Relaxed structures: Pmn21 Ag3PSe4(110) on Fd-3m C(100)

1 cell of Ag3PSe4(110) on 12 of C(100), with [001] along [010]; the film is strained by +4.4% and −0.4% in the plane and −2.3% along its normal. The learned potential PET-MAD placed the film on the substrate, for up to three pairs of terminations. DFT then relaxed up to 6 Å on each side of the interface, with the rest of the substrate held and the rest of the film rigid, and the same atoms of each slab alone.

The interface (30 Ag, 192 C, 24 H, 10 P and 40 Se atoms), relaxed in r2SCAN+rVV10:
296
Lattice="-5.0329 5.0329 0 -7.5494 -7.5494 0 0 0 53.76" pbc="T T F"
H -7.795 -6.29 6.534
H -10.311 -3.773 6.534
H -7.795 -3.773 6.534
H -5.279 -3.773 6.534
H -10.311 -1.257 6.534
H -7.795 -1.257 6.534
H -5.279 -1.257 6.534
H -2.762 -1.257 6.534
H -7.795 1.26 6.534
H -5.279 1.26 6.534
H -2.762 1.26 6.534
H -5.279 3.776 6.534
H -6.395 -6.294 7.299
H -8.911 -3.777 7.299
H -6.395 -3.777 7.299
H -3.878 -3.777 7.299
H -8.911 -1.261 7.299
H -6.395 -1.261 7.299
H -3.878 -1.261 7.299
H -1.362 -1.261 7.299
H -6.395 1.256 7.299
H -3.878 1.256 7.299
H -1.362 1.256 7.299
H -3.878 3.772 7.299
C -7.401 -6.29 7.551
C -9.917 -3.774 7.551
C -7.401 -3.774 7.551
C -4.884 -3.774 7.551
C -9.917 -1.257 7.551
C -7.401 -1.257 7.551
C -4.884 -1.257 7.551
C -2.368 -1.257 7.551
C -7.401 1.259 7.551
C -4.884 1.259 7.551
C -2.368 1.259 7.551
C -4.884 3.776 7.551
C -7.554 -5.032 8.386
C -5.038 -5.032 8.386
C -10.071 -2.516 8.386
C -7.554 -2.516 8.386
C -5.038 -2.516 8.386
C -2.522 -2.516 8.386
C -7.554 0.001 8.386
C -5.038 0.001 8.386
C -2.522 0.001 8.386
C -0.005 0.001 8.386
C -5.038 2.517 8.386
C -2.522 2.517 8.386
C -8.809 -5.032 9.285
C -6.293 -5.032 9.285
C -11.326 -2.516 9.285
C -8.809 -2.516 9.285
C -6.293 -2.516 9.285
C -3.776 -2.516 9.285
C -8.809 0 9.285
C -6.293 0 9.285
C -3.776 0 9.285
C -1.26 0 9.285
C -6.293 2.517 9.285
C -3.776 2.517 9.285
C -6.291 -6.291 10.168
C -8.807 -3.775 10.168
C -6.291 -3.775 10.168
C -3.774 -3.775 10.168
C -8.807 -1.258 10.168
C -6.291 -1.258 10.168
C -3.774 -1.258 10.168
C -1.258 -1.258 10.168
C -6.291 1.258 10.168
C -3.774 1.258 10.168
C -1.258 1.258 10.168
C -3.774 3.774 10.168
C -7.549 -6.291 11.056
C -10.066 -3.775 11.056
C -7.55 -3.775 11.056
C -5.033 -3.775 11.056
C -10.066 -1.259 11.056
C -7.55 -1.259 11.056
C -5.033 -1.259 11.056
C -2.516 -1.259 11.056
C -7.55 1.258 11.056
C -5.033 1.258 11.056
C -2.517 1.258 11.056
C -5.033 3.774 11.056
C -7.549 -5.033 11.942
C -5.033 -5.033 11.942
C -10.066 -2.516 11.942
C -7.549 -2.516 11.942
C -5.033 -2.516 11.942
C -2.516 -2.516 11.942
C -7.549 0 11.942
C -5.033 0 11.942
C -2.516 0 11.942
C 0 0 11.942
C -5.033 2.517 11.942
C -2.517 2.517 11.942
C -8.808 -5.033 12.832
C -6.291 -5.033 12.832
C -11.324 -2.516 12.832
C -8.808 -2.516 12.832
C -6.291 -2.516 12.832
C -3.775 -2.516 12.832
C -8.808 0 12.832
C -6.291 0 12.832
C -3.775 0 12.832
C -1.258 0 12.832
C -6.291 2.517 12.832
C -3.775 2.517 12.832
C -6.291 -6.291 13.721
C -8.808 -3.775 13.721
C -6.291 -3.775 13.721
C -3.775 -3.775 13.721
C -8.808 -1.258 13.721
C -6.291 -1.258 13.721
C -3.775 -1.258 13.721
C -1.258 -1.258 13.721
C -6.291 1.258 13.721
C -3.775 1.258 13.721
C -1.258 1.258 13.721
C -3.775 3.775 13.721
C -7.549 -6.291 14.611
C -10.066 -3.775 14.611
C -7.549 -3.775 14.611
C -5.033 -3.775 14.611
C -10.066 -1.258 14.611
C -7.549 -1.258 14.611
C -5.033 -1.258 14.611
C -2.516 -1.258 14.611
C -7.549 1.258 14.611
C -5.033 1.258 14.611
C -2.516 1.258 14.611
C -5.033 3.775 14.611
C -7.549 -5.033 15.501
C -5.033 -5.033 15.501
C -10.066 -2.516 15.501
C -7.549 -2.516 15.501
C -5.033 -2.516 15.501
C -2.516 -2.516 15.501
C -7.549 0 15.501
C -5.033 0 15.501
C -2.516 0 15.501
C 0 0 15.501
C -5.033 2.517 15.501
C -2.517 2.517 15.501
C -8.808 -5.033 16.39
C -6.291 -5.033 16.39
C -11.324 -2.516 16.39
C -8.808 -2.516 16.39
C -6.291 -2.516 16.39
C -3.775 -2.516 16.39
C -8.808 0 16.39
C -6.291 0 16.39
C -3.775 0 16.39
C -1.258 0 16.39
C -6.291 2.517 16.39
C -3.775 2.517 16.39
C -8.796 -6.296 17.273
C -6.298 -6.282 17.29
C -8.803 -3.777 17.273
C -6.295 -3.764 17.298
C -3.774 -3.773 17.27
C -8.809 -1.261 17.267
C -6.29 -1.269 17.297
C -3.781 -1.256 17.271
C -6.284 1.249 17.29
C -3.788 1.258 17.275
C -6.276 3.777 17.278
C -3.793 3.776 17.276
C -10.075 -3.772 18.101
C -2.512 -1.258 18.1
C -10.063 -1.223 18.136
C -7.546 1.231 18.146
C -2.515 1.25 18.101
C -7.555 -6.296 18.231
C -7.556 -3.782 18.226
C -5.028 -3.736 18.168
C -7.553 -1.302 18.173
C -5.032 -1.247 18.218
C -5.036 1.265 18.228
C -5.032 3.778 18.244
C -10.069 -2.498 18.936
C -2.51 -2.502 18.946
C -2.514 2.504 18.93
C -5.014 -4.948 19.025
C -7.553 -0.1 19.043
C -2.513 -0.01 18.951
C -7.569 -5.05 19.145
C -7.579 -2.531 19.136
C -5.008 -2.506 19.12
C -5.03 0.023 19.145
C -0.003 0.003 19.181
C -5.039 2.52 19.177
C -3.681 -2.503 19.933
C -3.687 0.008 19.934
C -8.909 -5.047 19.963
C -6.225 -5.023 19.997
C -11.234 -2.501 19.995
C -8.91 -2.512 19.953
C -8.809 -0.004 19.958
C -6.337 -0.043 20.042
C -1.362 -0.011 19.974
C -6.398 2.532 19.984
C -3.684 2.513 19.969
C -6.278 -2.518 20.081
C -10.753 -3.774 20.641
C -9.374 -3.776 20.647
C -8.266 1.256 20.63
C -10.751 -1.244 20.685
C -9.32 -1.247 20.708
C -3.381 -1.243 20.734
C -1.772 1.25 20.732
C -6.871 1.252 20.657
C -3.273 1.261 20.725
C -6.304 -3.81 20.831
C -1.725 -1.252 20.812
C -6.299 -1.267 20.955
Se -4.723 -1.225 22.21
Se -6.681 -4.002 22.579
Ag -7.944 -1.459 22.553
Ag -4.723 1.417 22.565
Se -5.949 3.796 22.613
Ag -8.455 -6.175 22.685
Se -7.119 0.697 24.214
P -10.14 -4.092 24.473
P -3.871 -3.311 24.867
Se -9.141 -2.066 24.942
Se -8.424 -5.506 25.135
Ag -5.687 -5.099 25.443
Ag -4.982 0.676 25.829
Se -3.401 -1.415 25.917
Se -4.13 3.101 26.127
Ag -1.059 -0.236 26.439
Ag -8.226 -1.892 27.572
Se -6.397 -4.021 27.751
Se -6.782 0.296 27.836
Ag -3.9 -3.271 27.885
Ag -2.989 2.72 28.417
Se -1.132 0.942 28.871
P -6.682 -5.652 29.238
Se -10.193 -2.254 29.295
Se -4.224 -1.317 29.796
P -5.851 0.213 29.873
Se -4.882 2.199 30.254
Ag -1.639 -0.979 30.677
Ag -8.249 -2.542 31.211
Se -6.763 -4.712 31.27
Se -7.495 -0.041 31.352
Ag -4.587 -3.219 31.558
Ag -4.05 2.283 32.777
Se -10.155 -3.078 33.041
Se -2.222 0.154 32.956
Ag -7.273 -6.645 33.09
Ag -6.362 -0.654 33.622
Se -4.506 -2.432 34.076
P -2.507 -1.476 34.443
Se -6.017 1.922 34.5
Se -7.598 -4.691 35.001
P -9.225 -3.161 35.078
Se -8.256 -1.175 35.459
Ag -5.013 -4.353 35.882
Ag -4.074 1.634 36.416
Se -2.587 -0.536 36.475
Se -10.869 -3.415 36.557
Ag -7.961 -6.592 36.763
Ag -7.424 -1.091 37.982
Se -5.596 -3.219 38.161
Se -5.98 1.097 38.247
Ag -3.098 -2.469 38.295
Ag -9.736 -4.027 38.827
Se -7.88 -5.806 39.281
P -5.88 -4.85 39.649
Se -9.391 -1.452 39.706
Se -3.422 -0.515 40.206
P -5.049 1.015 40.284
Se -4.08 3 40.665
Ag -0.837 -0.177 41.087
Ag -7.448 -1.74 41.621
Se -5.961 -3.91 41.68
Se -6.694 0.76 41.763
Ag -3.785 -2.417 41.968
Ag -3.119 2.882 43.19
Se -1.106 1.056 43.355
Se -9.27 -2.357 43.56
Ag -6.147 -5.559 43.807
Ag -5.892 0.163 44.127
Se -3.687 -1.3 44.362
P -1.608 -0.563 44.827
Se -5.246 2.733 44.833
Ag -3.965 -3.804 44.874
P -8.315 -2.376 45.601
Se -6.547 -3.773 45.844
Se -7.457 -0.394 46.096
Ag -2.926 2.51 46.133
Ag -6.83 -6.336 46.502
Se -1.735 0.329 46.841
Se -9.803 -2.757 47.183

The strained slab of Pmn21 Ag3PSe4(110) alone (30 Ag, 10 P and 40 Se atoms), relaxed in r2SCAN+rVV10:
80
Lattice="-5.0329 5.0329 0 -7.5494 -7.5494 0 0 0 38.4" pbc="T T F"
Se -2.913 -1.05 6.777
Se -3.477 3.469 7.128
Ag -4.37 1.013 7.457
Ag -0.632 -0.39 7.836
Se -5.284 -3.403 7.854
Se -6.924 0.709 8.091
P -3.306 -2.545 8.352
Se -8.422 -5.64 9.141
P -10.151 -4.223 9.145
Ag -6.909 -1.863 9.071
Se -9.398 -2.159 9.639
Ag -5.85 -4.989 9.806
Ag -5.161 0.306 10.133
Se -3.332 -1.604 10.4
Se -4.229 2.824 10.603
Ag -1.018 -0.207 10.793
Ag -8.225 -2.066 12.015
Se -6.396 -4.195 12.194
Ag -3.899 -3.444 12.328
Se -6.78 0.122 12.279
Ag -2.987 2.547 12.86
Se -1.131 0.768 13.313
P -6.681 -5.826 13.681
Se -10.192 -2.427 13.738
Se -4.223 -1.49 14.239
P -5.85 0.039 14.316
Se -4.881 2.025 14.697
Ag -1.638 -1.153 15.12
Se -6.761 -4.886 15.713
Ag -8.248 -2.716 15.654
Se -7.494 -0.215 15.795
Ag -4.586 -3.392 16
Ag -4.049 2.109 17.22
Se -2.221 -0.019 17.399
Ag -7.272 -6.818 17.533
Se -10.154 -3.252 17.484
Ag -6.361 -0.827 18.065
Se -4.505 -2.606 18.518
P -2.506 -1.65 18.886
Se -6.016 1.748 18.943
Se -7.597 -4.864 19.444
P -9.223 -3.334 19.521
Se -8.255 -1.349 19.902
Ag -5.012 -4.527 20.325
Se -2.586 -0.71 20.918
Ag -4.073 1.46 20.859
Se -10.868 -3.589 21
Ag -7.96 -6.766 21.206
Ag -7.423 -1.264 22.425
Se -5.594 -3.393 22.604
Ag -3.097 -2.643 22.738
Se -5.978 0.924 22.689
Ag -9.735 -4.201 23.27
Se -7.879 -5.98 23.724
P -5.879 -5.024 24.091
Se -9.39 -1.625 24.148
Se -3.421 -0.689 24.649
P -5.048 0.841 24.726
Se -4.079 2.827 25.107
Ag -0.836 -0.351 25.53
Se -5.96 -4.084 26.123
Ag -7.446 -1.914 26.064
Se -6.692 0.587 26.205
Ag -3.784 -2.59 26.411
Ag -3.118 2.708 27.632
Se -1.105 0.883 27.798
Se -9.268 -2.531 28.003
Ag -6.146 -5.733 28.249
Ag -5.891 -0.01 28.57
Se -3.686 -1.474 28.805
P -1.607 -0.736 29.269
Ag -8.996 1.056 29.317
Se -5.245 2.559 29.275
P -8.314 -2.55 30.044
Se -6.545 -3.947 30.287
Se -7.456 -0.567 30.539
Ag -2.925 2.336 30.576
Ag -6.829 -6.51 30.945
Se -1.734 0.155 31.284
Se -9.802 -2.931 31.626
